Relaxed point defects in HgCd16Mg7Zn8O32 (C2/m)

Each is one defect in a periodic cell, named by the atoms that it adds and removes. Nearby atoms may have rearranged, and its site needn't be the most stable one. Unless it was free, the lattice is the bulk crystal's, which may come from another functional.

One O vacancy (Cd64Hg4Mg28O127Zn32, charge +2), relaxed in r2SCAN:
255
Lattice="12.726 0 8.9926 0.0141 12.747 -9.0126 -0.0141 12.747 9.0126" pbc="T T T"
O 2.956 12.747 -6.703
O 1.694 11.22 -4.68
O 1.693 14.273 -4.68
Cd 0.01 9.523 -4.497
Cd 3.192 9.56 -4.491
O 4.783 11.301 -4.48
Mg 3.241 12.746 -4.534
O 4.781 14.193 -4.48
Cd 3.192 15.933 -4.49
Cd 0.01 15.971 -4.496
O 3.274 12.747 -2.405
O 6.227 12.747 -2.372
Cd 1.589 11.159 -2.262
Zn 4.779 11.158 -2.26
Cd 1.589 14.335 -2.262
Zn 4.779 14.336 -2.26
Cd 1.588 4.77 -2.248
Cd 1.591 7.963 -2.248
Zn 4.749 7.988 -2.216
O 6.256 9.554 -2.18
O 6.256 15.94 -2.18
Cd 1.591 17.531 -2.248
Zn 4.749 17.506 -2.216
Cd 1.588 20.724 -2.248
O 3.295 9.585 -2.148
O 3.295 15.909 -2.149
O 4.76 8.13 -0.078
O 4.787 11.027 -0.091
O 4.787 14.467 -0.091
O 4.76 17.364 -0.078
Cd 0.005 6.369 -0.002
Cd 3.191 6.38 0.001
O 7.985 8.125 0.041
Mg 9.542 9.548 -0.014
Mg 0.008 9.559 -0.001
Mg 3.187 9.566 -0.008
Mg 6.366 9.559 -0.016
O 1.613 10.999 0.048
Cd 0.005 12.747 -0.04
Cd 3.187 12.747 -0.021
Cd 6.362 12.747 -0.016
Cd 9.518 12.747 -0.025
Cd 12.734 12.747 0.042
O 1.613 14.494 0.048
Mg 0.008 15.934 -0.001
Mg 3.187 15.928 -0.008
Mg 6.366 15.935 -0.016
Mg 9.542 15.946 -0.014
O 7.985 17.369 0.041
Cd 0.005 19.125 -0.002
Cd 3.191 19.114 0.001
O 1.558 1.688 0.126
O 1.587 4.619 0.104
O 1.589 8.095 0.073
O 7.96 11.02 0.068
O 7.96 14.474 0.068
O 1.589 17.399 0.073
O 1.587 20.874 0.104
O 1.557 23.806 0.127
O 3.11 3.238 2.124
O 3.071 9.555 2.117
O 9.431 9.56 2.116
O 3.071 15.938 2.117
O 9.431 15.934 2.115
O 3.11 22.256 2.124
Zn 1.744 1.755 2.203
O 0.105 3.06 2.18
Cd 4.808 4.802 2.246
O 6.558 6.385 2.176
Cd 4.777 7.981 2.24
Zn 8.003 7.978 2.197
O 6.484 9.546 2.151
O 0.12 9.572 2.159
Zn 1.633 11.136 2.197
Zn 7.929 11.134 2.242
Cd 11.081 11.114 2.236
Cd 4.781 11.153 2.241
O 0.175 12.747 2.165
Cd 4.781 14.341 2.241
Zn 1.633 14.357 2.198
Zn 7.929 14.359 2.242
Cd 11.081 14.38 2.236
O 0.12 15.922 2.159
O 6.484 15.948 2.151
Cd 4.777 17.513 2.24
Zn 8.003 17.516 2.197
O 6.558 19.109 2.176
Cd 4.808 20.692 2.246
O 0.105 22.434 2.179
Zn 1.743 23.739 2.204
Zn 1.631 4.842 2.255
O 0.139 6.352 2.343
O 9.466 6.367 2.327
Zn 1.598 7.983 2.251
O 3.093 12.747 2.336
O 6.525 12.747 2.332
Zn 1.598 17.51 2.251
O 0.139 19.142 2.343
O 9.466 19.127 2.327
Zn 1.631 20.651 2.254
O 3.096 6.387 2.364
O 9.501 12.747 2.354
O 3.097 19.107 2.364
Hg 12.725 12.747 4.319
O 8.107 4.82 4.394
O 1.571 4.921 4.418
O 1.558 7.819 4.433
O 8.104 7.922 4.39
O 1.726 11.2 4.401
O 7.948 11.299 4.413
O 7.947 14.194 4.413
O 1.726 14.293 4.401
O 8.104 17.572 4.391
O 1.558 17.674 4.433
O 1.57 20.572 4.418
O 8.107 20.674 4.394
Cd 6.366 3.177 4.493
Mg -0.001 6.386 4.51
Mg 3.133 6.385 4.518
Hg 6.369 6.374 4.497
Mg 9.611 6.364 4.483
Cd -0.002 9.552 4.507
Cd 3.179 9.565 4.501
Cd 6.365 9.571 4.498
Cd 9.555 9.561 4.506
Hg -0.002 12.747 4.504
Mg 3.239 12.747 4.488
Mg 6.367 12.747 4.496
Mg 9.484 12.747 4.508
Cd -0.002 15.942 4.507
Cd 3.18 15.929 4.501
Cd 6.365 15.923 4.498
Cd 9.554 15.933 4.506
Mg -0.001 19.108 4.51
Mg 3.133 19.109 4.518
Hg 6.37 19.12 4.497
Mg 9.611 19.13 4.483
Cd 6.367 22.317 4.493
O 4.634 4.825 4.609
O 11.18 4.921 4.563
O 11.173 7.819 4.554
O 4.632 7.931 4.617
O 11.036 11.224 4.551
O 4.808 11.303 4.571
O 4.808 14.191 4.571
O 11.035 14.271 4.552
O 4.632 17.562 4.617
O 11.174 17.675 4.554
O 11.18 20.573 4.563
O 4.634 20.669 4.609
O 9.657 6.367 6.633
O 3.274 12.747 6.648
O 9.659 12.747 6.64
O 9.657 19.127 6.634
Cd 7.941 1.598 6.74
Cd 7.962 4.771 6.747
Zn 11.14 4.773 6.74
O 3.268 6.379 6.669
O 12.606 6.366 6.651
Zn 11.139 7.96 6.747
Zn 4.772 11.151 6.744
Cd 7.948 11.151 6.75
O 6.233 12.747 6.659
O 12.579 12.747 6.72
Zn 4.772 14.342 6.744
Cd 7.948 14.343 6.75
Zn 11.138 17.533 6.747
O 3.268 19.115 6.669
O 12.606 19.128 6.651
Cd 7.962 20.723 6.747
Zn 11.14 20.721 6.74
Cd 7.941 23.896 6.74
Zn 11.101 1.604 6.769
O 6.19 6.37 6.813
Zn 4.734 7.989 6.796
Cd 7.96 7.967 6.753
O 6.239 9.55 6.843
O 12.617 9.578 6.818
Zn 11.113 11.143 6.793
Cd 1.58 11.158 6.766
Cd 1.58 14.336 6.766
Zn 11.112 14.351 6.793
O 6.239 15.944 6.843
O 12.617 15.916 6.819
Zn 4.733 17.505 6.796
Cd 7.96 17.527 6.753
O 6.19 19.124 6.813
Zn 11.101 23.889 6.769
O 9.681 3.175 6.894
O 12.617 3.152 6.852
O 3.272 9.589 6.906
O 9.675 9.564 6.852
O 3.271 15.905 6.906
O 9.675 15.931 6.853
O 9.681 22.319 6.894
O 12.617 22.342 6.852
O 11.151 4.623 8.941
O 4.754 8.114 8.941
O 11.151 8.098 8.91
O 4.763 11.017 8.948
O 11.126 11.004 8.921
O 4.763 14.477 8.948
O 11.126 14.49 8.921
O 4.753 17.38 8.941
O 11.15 17.396 8.91
O 11.151 20.871 8.941
O 11.15 1.697 8.984
Mg 12.724 3.184 9.001
Cd 6.365 6.368 8.999
Cd 9.551 6.373 8.989
Mg 3.204 9.534 9.003
Mg 6.372 9.552 9.002
Mg 9.552 9.561 8.994
Cd 3.196 12.747 8.991
Cd 6.369 12.747 8.993
Cd 9.541 12.747 9.006
Mg 6.371 15.942 9.002
Mg 9.552 15.933 8.994
Mg 3.204 15.96 9.004
Cd 6.365 19.126 9
Cd 9.551 19.121 8.989
Mg 12.724 22.309 9.001
O 11.15 23.796 8.984
O 7.979 8.125 9.052
O 7.945 11.022 9.071
O 7.945 14.472 9.071
O 7.979 17.369 9.052
O 9.436 9.576 11.118
O 9.436 15.918 11.118
Cd 11.147 4.788 11.248
Zn 8.002 7.991 11.205
Cd 11.148 7.977 11.245
O 6.484 9.538 11.162
Cd 4.791 11.149 11.249
Cd 11.137 11.155 11.238
Cd 4.791 14.344 11.249
Cd 11.137 14.339 11.238
O 6.484 15.955 11.162
Zn 8.002 17.502 11.205
Cd 11.147 17.517 11.245
Cd 11.147 20.706 11.248
Zn 7.958 11.148 11.25
O 6.466 12.747 11.342
Zn 7.957 14.346 11.25
O 9.431 12.747 11.363
O 7.905 11.302 13.431
O 7.904 14.192 13.431
Cd 9.541 9.565 13.5
Mg 6.345 12.747 13.501
Mg 9.473 12.747 13.503
Cd 9.541 15.929 13.5
O 10.991 11.203 13.609
O 10.991 14.291 13.609
O 9.629 12.747 15.669
O 12.544 12.747 15.856

One Cd vacancy (Cd63Hg4Mg28O128Zn32, charge -2), relaxed in r2SCAN:
255
Lattice="12.726 0 8.9926 0.0141 12.747 -9.0126 -0.0141 12.747 9.0126" pbc="T T T"
O 0.2 12.732 -6.833
O 3.136 12.703 -6.706
O 1.875 14.18 -4.659
O 1.71 11.198 -4.615
Mg 0.007 6.384 -4.506
Cd 0.007 9.582 -4.506
Cd 3.179 9.567 -4.514
Mg 3.274 12.731 -4.527
Hg 0.007 12.931 -4.506
Cd 3.065 15.972 -4.521
Mg 0.007 19.061 -4.507
O 4.82 11.294 -4.438
O 4.84 14.188 -4.44
O 6.247 12.743 -2.352
O 3.288 12.752 -2.367
Cd 1.514 17.462 -2.352
Cd 1.591 4.781 -2.259
Cd 1.583 7.977 -2.251
Cd 1.584 11.175 -2.268
Zn 4.773 11.161 -2.258
Cd 7.958 11.158 -2.256
Zn 4.751 14.347 -2.287
Cd 7.952 14.349 -2.256
Cd 1.54 14.399 -2.341
Cd 1.584 20.704 -2.261
Zn 4.731 7.99 -2.214
O 6.257 9.544 -2.171
O 6.256 15.954 -2.167
Zn 4.71 17.498 -2.227
O 3.297 9.579 -2.131
O 3.296 15.921 -2.134
O 4.76 8.128 -0.077
O 4.788 11.025 -0.086
O 4.788 14.479 -0.087
O 4.758 17.372 -0.071
Cd 0.003 0.019 0.003
O 1.631 1.739 0.025
Mg 0.007 3.187 -0.009
Mg 3.176 3.191 -0.005
O 1.598 4.655 0.034
Cd 0.003 6.359 0.015
Cd 3.17 6.368 0.017
Cd 6.37 6.373 -0.01
Mg 3.179 9.568 -0.011
Mg 6.37 9.564 -0.01
Mg 9.562 9.568 -0.01
Cd 3.177 12.763 -0.036
Cd 6.37 12.756 -0.01
Cd 9.563 12.763 0.016
O 1.616 14.49 0.048
Mg 3.167 15.936 -0.026
Mg 6.37 15.935 -0.01
Mg 9.573 15.936 0.006
Cd 3.162 19.105 -0.016
Cd 6.37 19.113 -0.01
Mg 0.002 22.311 0
Mg 3.179 22.303 -0.007
O 1.611 23.738 0.049
O 1.582 8.107 0.074
O 7.981 8.128 0.057
O 1.61 11.002 0.052
O 7.953 11.024 0.067
O 7.952 14.479 0.066
O 1.585 17.399 0.066
O 7.982 17.371 0.051
O 1.582 20.843 0.068
O 0.14 3.162 2.037
O 3.068 3.201 2.105
O 3.072 9.568 2.115
O 9.444 9.578 2.111
O 3.067 15.948 2.115
O 9.444 15.921 2.113
O 6.484 15.954 2.147
O 3.067 22.287 2.116
Cd 4.752 4.777 2.245
O 6.548 6.373 2.178
Cd 4.778 7.979 2.235
Zn 8.01 7.99 2.194
O 6.484 9.544 2.151
O 0.114 9.582 2.159
Zn 1.631 11.134 2.195
Cd 4.782 11.158 2.236
Zn 7.968 11.16 2.238
Cd 11.157 11.175 2.248
O 0.176 12.745 2.187
Cd 4.788 14.349 2.236
Zn 1.635 14.366 2.189
O 0.121 15.915 2.172
Zn 1.591 17.531 2.24
Cd 4.774 17.524 2.237
Zn 8.03 17.498 2.207
O 6.541 19.121 2.179
Zn 1.586 20.718 2.247
Cd 4.768 20.71 2.241
O 0.116 22.319 2.152
Zn 1.633 23.896 2.216
Cd 4.762 1.601 2.258
Zn 1.588 1.665 2.263
O 0.13 6.383 2.345
O 9.455 6.384 2.33
Zn 1.592 7.96 2.256
O 6.494 12.743 2.331
O 3.089 12.755 2.333
O 9.453 12.752 2.346
Zn 7.989 14.347 2.266
Cd 11.2 14.399 2.321
Cd 11.226 17.461 2.331
O 0.132 19.123 2.344
O 9.462 19.113 2.326
Zn 1.516 4.71 2.352
O 3.11 6.414 2.352
O 3.082 19.118 2.363
O 8.097 4.829 4.392
O 1.621 5.023 4.407
O 1.559 7.857 4.426
O 8.099 7.93 4.391
O 1.73 11.209 4.397
O 7.92 11.294 4.417
O 7.899 14.187 4.42
O 1.729 14.302 4.397
O 8.1 17.545 4.388
O 1.557 17.679 4.434
O 1.552 20.568 4.435
O 8.088 20.678 4.379
Mg 6.367 0.005 4.497
Cd 6.338 3.172 4.497
Cd 9.542 3.189 4.498
Mg 3.121 6.391 4.504
Hg 6.356 6.364 4.493
Mg 9.607 6.38 4.482
Cd -0.007 9.554 4.506
Cd 3.177 9.567 4.498
Cd 6.368 9.568 4.496
Cd 9.561 9.567 4.494
Mg 9.467 12.731 4.506
Hg -0.007 12.751 4.506
Mg 3.236 12.75 4.488
Mg 6.359 12.752 4.495
Cd -0.007 15.949 4.506
Cd 3.184 15.936 4.495
Cd 6.388 15.919 4.495
Cd 9.675 15.971 4.5
Mg 3.12 19.127 4.51
Hg 6.37 19.111 4.5
Mg 9.605 19.138 4.488
Cd 6.358 22.315 4.497
O 4.626 4.797 4.604
O 11.169 4.932 4.558
O 11.174 7.821 4.558
O 4.638 7.931 4.615
O 11.031 11.198 4.595
O 4.801 11.301 4.568
O 4.794 14.195 4.565
O 10.865 14.18 4.639
O 4.629 17.576 4.601
O 11.105 17.77 4.584
O 11.167 20.604 4.566
O 4.627 20.677 4.601
O 9.644 6.371 6.63
O 12.594 6.376 6.648
O 3.276 12.742 6.632
Zn 11.21 17.458 6.639
O 12.596 19.13 6.647
O 9.617 19.16 6.64
O 3.264 6.366 6.666
Zn 11.14 7.971 6.746
O 6.222 12.75 6.658
O 9.604 12.703 6.686
Cd 7.965 14.348 6.734
Zn 11.138 14.412 6.73
Cd 7.974 17.524 6.747
O 3.271 19.131 6.662
Zn 11.134 20.707 6.736
Zn 11.092 1.619 6.803
O 12.606 3.168 6.82
Cd 7.952 4.776 6.755
Zn 11.136 4.783 6.752
O 6.185 6.374 6.814
Zn 4.716 7.978 6.799
Cd 7.958 7.963 6.751
O 6.244 9.538 6.842
O 12.61 9.572 6.841
Cd 7.932 11.139 6.758
Zn 11.093 11.149 6.777
Cd 1.583 11.151 6.762
Zn 4.764 11.155 6.754
O 12.54 12.732 6.813
Cd 1.589 14.343 6.754
Zn 4.772 14.344 6.752
O 6.248 15.953 6.84
Zn 4.729 17.504 6.799
O 6.179 19.12 6.815
Cd 7.949 20.726 6.757
O 12.613 22.329 6.833
Zn 11.095 23.881 6.798
O 9.659 3.2 6.878
O 9.659 9.54 6.877
O 3.288 9.567 6.88
O 3.3 15.925 6.87
O 9.658 15.948 6.887
O 9.655 22.315 6.878
O 12.586 15.91 6.955
O 11.11 1.743 8.944
O 11.141 4.652 8.927
O 4.744 8.116 8.945
O 11.144 8.097 8.924
O 4.778 11.013 8.916
O 11.115 10.991 8.943
O 4.779 14.477 8.929
O 4.751 17.374 8.942
O 11.145 20.854 8.919
O 11.117 23.749 8.941
Cd 9.564 6.358 9.009
Mg 6.356 9.554 9.002
Mg 9.547 9.556 8.999
Mg 12.725 9.564 8.992
Cd 3.172 12.751 9.001
Cd 6.356 12.751 9.002
Cd 9.54 12.751 9.004
Cd 12.724 12.766 8.989
O 11.095 14.486 8.967
Mg 6.356 15.934 9.002
Mg 9.55 15.938 8.997
Mg 12.719 15.934 9.001
O 11.128 17.402 8.959
Cd 9.557 19.115 8.976
Cd 12.723 19.106 8.976
O 7.969 8.116 9.06
O 7.934 11.013 9.089
O 7.933 14.477 9.076
O 7.961 17.374 9.063
O 9.424 9.567 11.125
O 9.411 15.925 11.135
Zn 7.996 7.978 11.205
O 6.468 9.538 11.163
Cd 4.78 11.139 11.247
Cd 11.129 11.151 11.243
O 6.464 15.953 11.164
Zn 7.983 17.504 11.206
Cd 11.144 20.724 11.243
Cd 11.142 7.957 11.253
Zn 7.948 11.154 11.25
O 6.49 12.75 11.346
Zn 7.94 14.344 11.253
Cd 11.123 14.343 11.25
Cd 11.135 17.528 11.252
O 9.436 12.742 11.373
O 7.911 11.301 13.437
O 7.918 14.195 13.44
Cd 9.535 9.567 13.507
Mg 9.476 12.75 13.517
O 10.982 11.209 13.608
O 10.984 14.301 13.608
O 9.623 12.754 15.672
O 12.536 12.745 15.817
